Relaxed surfaces of SiTiFeCo (F-43m)

Miller indices refer to the conventional cell with roughly a = 5.7 Å. A slab's termination, or an adsorbate's site, needn't be the most stable one. Unless it was free, the lattice is the bulk crystal's, which may come from another functional.

A (110) slab (6 Co, 6 Fe, 6 Si and 6 Ti atoms), relaxed in r2SCAN:
24
Lattice="4.0798 0 0 0 5.5663 0 0 0 24.8995" pbc="T T F"
Ti 0 2.798 7.305
Fe 2.04 1.312 7.379
Co 2.04 4.239 7.435
Si 0 5.56 7.406
Si 2.04 2.787 9.347
Ti 2.04 0.004 9.411
Co 0 1.417 9.397
Fe 0 4.151 9.392
Si 0 0 11.434
Fe 2.04 1.397 11.431
Ti 0 2.783 11.435
Co 2.04 4.168 11.429
Ti 2.04 0 13.464
Co 0 1.385 13.471
Si 2.04 2.783 13.465
Fe 0 4.18 13.469
Fe 2.04 1.367 15.508
Ti 0 2.787 15.488
Co 2.04 4.2 15.503
Si 0 0.004 15.553
Co 0 1.456 17.465
Si 2.04 2.777 17.493
Fe 0 4.096 17.521
Ti 2.04 0.015 17.595

A (331) slab (18 Co, 18 Fe, 18 Si and 18 Ti atoms), relaxed in r2SCAN with the first 28 atoms held:
72
Lattice="4.0798 0 0 0 17.1902 0 0 0 26.2595" pbc="T T F"
Fe 0 2.603 10.983
Fe 2.04 11.198 10.983
Ti 2.04 3.955 11.313
Ti 0 12.55 11.313
Co 0 5.307 11.644
Co 2.04 13.902 11.644
Si 2.04 6.659 11.974
Si 0 15.254 11.974
Fe 0 8.01 12.304
Fe 2.04 16.605 12.304
Ti 0 0.767 12.634
Ti 2.04 9.362 12.634
Co 2.04 2.119 12.965
Co 0 10.714 12.965
Si 0 3.471 13.295
Si 2.04 12.066 13.295
Fe 2.04 4.823 13.625
Fe 0 13.418 13.625
Ti 0 6.174 13.955
Ti 2.04 14.769 13.955
Co 2.04 7.526 14.286
Co 0 16.121 14.286
Si 2.04 0.283 14.616
Si 0 8.878 14.616
Fe 0 1.635 14.946
Fe 2.04 10.23 14.946
Ti 2.04 2.987 15.276
Ti 0 11.582 15.276
Ti 2.04 4.897 7.48
Ti 0 13.492 7.48
Co 0 6.287 7.874
Co 2.04 14.882 7.874
Si 2.04 7.595 8.04
Si 0 16.191 8.04
Fe 2.04 0.303 8.302
Fe 0 8.898 8.302
Ti 0 1.778 8.609
Ti 2.04 10.373 8.609
Co 2.04 3.127 9.062
Co 0 11.722 9.062
Si 0 4.414 9.303
Si 2.04 13.01 9.303
Fe 2.04 5.774 9.657
Fe 0 14.369 9.657
Ti 0 7.157 10.022
Ti 2.04 15.752 10.022
Co 2.04 8.531 10.322
Co 0 17.126 10.322
Si 2.04 1.269 10.627
Si 0 9.864 10.627
Co 0 4.356 15.617
Co 2.04 12.951 15.617
Si 2.04 5.677 15.973
Si 0 14.272 15.973
Fe 0 6.996 16.251
Fe 2.04 15.591 16.251
Ti 2.04 8.396 16.566
Ti 0 16.991 16.566
Co 2.04 1.155 16.969
Co 0 9.751 16.969
Si 0 2.51 17.217
Si 2.04 11.105 17.217
Fe 2.04 3.768 17.598
Fe 0 12.363 17.598
Ti 0 5.207 17.976
Ti 2.04 13.802 17.976
Co 2.04 6.622 18.179
Co 0 15.217 18.179
Si 0 7.88 18.475
Si 2.04 16.475 18.475
Fe 0 0.619 18.784
Fe 2.04 9.214 18.784

A (111) slab (8 Co, 8 Fe, 8 Si and 8 Ti atoms), relaxed in r2SCAN with the first 12 atoms held:
32
Lattice="4.0798 0 0 0 6.9014 0 0 0 27.0397" pbc="T T F"
Si 0 2.078 11.463
Si 2.04 5.528 11.463
Fe 2.04 3.2 12.286
Fe 0 6.651 12.286
Ti 2.04 0.872 13.109
Ti 0 4.323 13.109
Co 0 1.994 13.931
Co 2.04 5.445 13.931
Si 2.04 3.117 14.754
Si 0 6.567 14.754
Fe 2.04 0.788 15.576
Fe 0 4.239 15.576
Co 2.04 3.29 7.488
Co 0 6.741 7.488
Si 2.04 0.998 8.192
Si 0 4.448 8.192
Fe 0 2.168 8.859
Fe 2.04 5.618 8.859
Ti 2.04 3.274 9.823
Ti 0 6.724 9.823
Co 2.04 0.948 10.658
Co 0 4.399 10.658
Ti 0 1.922 16.397
Ti 2.04 5.372 16.397
Co 2.04 3.041 17.236
Co 0 6.492 17.236
Si 2.04 0.735 18.149
Si 0 4.185 18.149
Fe 0 1.872 18.759
Fe 2.04 5.322 18.759
Ti 2.04 3.034 19.636
Ti 0 6.485 19.636

A (210) slab (20 Co, 20 Fe, 20 Si and 20 Ti atoms), relaxed in r2SCAN:
80
Lattice="5.7697 0 0 0 12.539 0 0 0 27.5066" pbc="T T F"
Ti 2.895 0.018 7.4
Si 0.024 12.46 7.486
Fe 1.488 4.621 7.997
Fe 4.361 10.655 7.999
Co 4.228 4.319 8.118
Co 1.457 10.685 8.126
Ti 5.747 2.47 8.481
Ti 2.834 8.68 8.547
Si 0.036 8.761 8.626
Si 2.874 2.492 8.709
Fe 4.464 6.758 9.067
Fe 1.478 0.616 9.276
Co 4.307 0.58 9.312
Co 1.397 6.871 9.327
Ti 2.882 4.938 9.935
Si 5.765 4.891 9.935
Si 2.883 11.202 9.912
Ti 5.767 11.206 9.945
Fe 1.477 9.304 10.538
Co 4.291 9.295 10.527
Co 1.407 3.026 10.564
Fe 4.365 3.007 10.569
Si 0.002 1.139 11.21
Ti 2.887 1.149 11.219
Si 2.877 7.402 11.155
Ti 5.757 7.405 11.156
Co 1.447 11.781 11.85
Fe 1.432 5.507 11.859
Co 4.331 5.504 11.85
Fe 4.318 11.782 11.852
Si 2.881 3.612 12.491
Ti 5.765 3.612 12.496
Ti 2.88 9.874 12.458
Si 5.764 9.873 12.459
Fe 1.439 1.719 13.125
Co 4.324 1.715 13.139
Co 1.432 7.983 13.088
Fe 4.317 7.979 13.093
Ti 2.878 6.086 13.753
Si 5.766 6.086 13.753
Si 2.882 12.355 13.753
Ti 5.768 12.355 13.753
Co 1.432 4.188 14.419
Fe 4.317 4.192 14.414
Fe 1.439 10.452 14.382
Co 4.325 10.456 14.368
Ti 2.88 2.297 15.049
Si 5.764 2.298 15.047
Si 2.881 8.559 15.016
Ti 5.766 8.559 15.011
Fe 1.432 6.664 15.648
Co 1.447 0.391 15.657
Fe 4.318 0.389 15.655
Co 4.331 6.668 15.657
Si 0.002 11.032 16.297
Ti 2.887 11.022 16.288
Si 2.877 4.769 16.352
Ti 5.758 4.766 16.351
Co 1.407 9.145 16.942
Fe 4.366 9.164 16.938
Fe 1.477 2.867 16.969
Co 4.291 2.876 16.98
Si 2.883 0.97 17.594
Ti 5.767 0.965 17.561
Ti 2.883 7.233 17.572
Si 5.766 7.28 17.572
Co 1.398 5.3 18.18
Fe 1.478 11.556 18.23
Co 4.307 11.591 18.194
Fe 4.465 5.413 18.439
Si 2.875 9.679 18.797
Si 0.036 3.41 18.881
Ti 2.835 3.492 18.96
Ti 5.748 9.701 19.025
Co 1.458 1.486 19.38
Co 4.229 7.852 19.389
Fe 4.361 1.516 19.508
Fe 1.49 7.551 19.51
Si 0.025 12.251 20.02
Ti 2.896 12.154 20.106
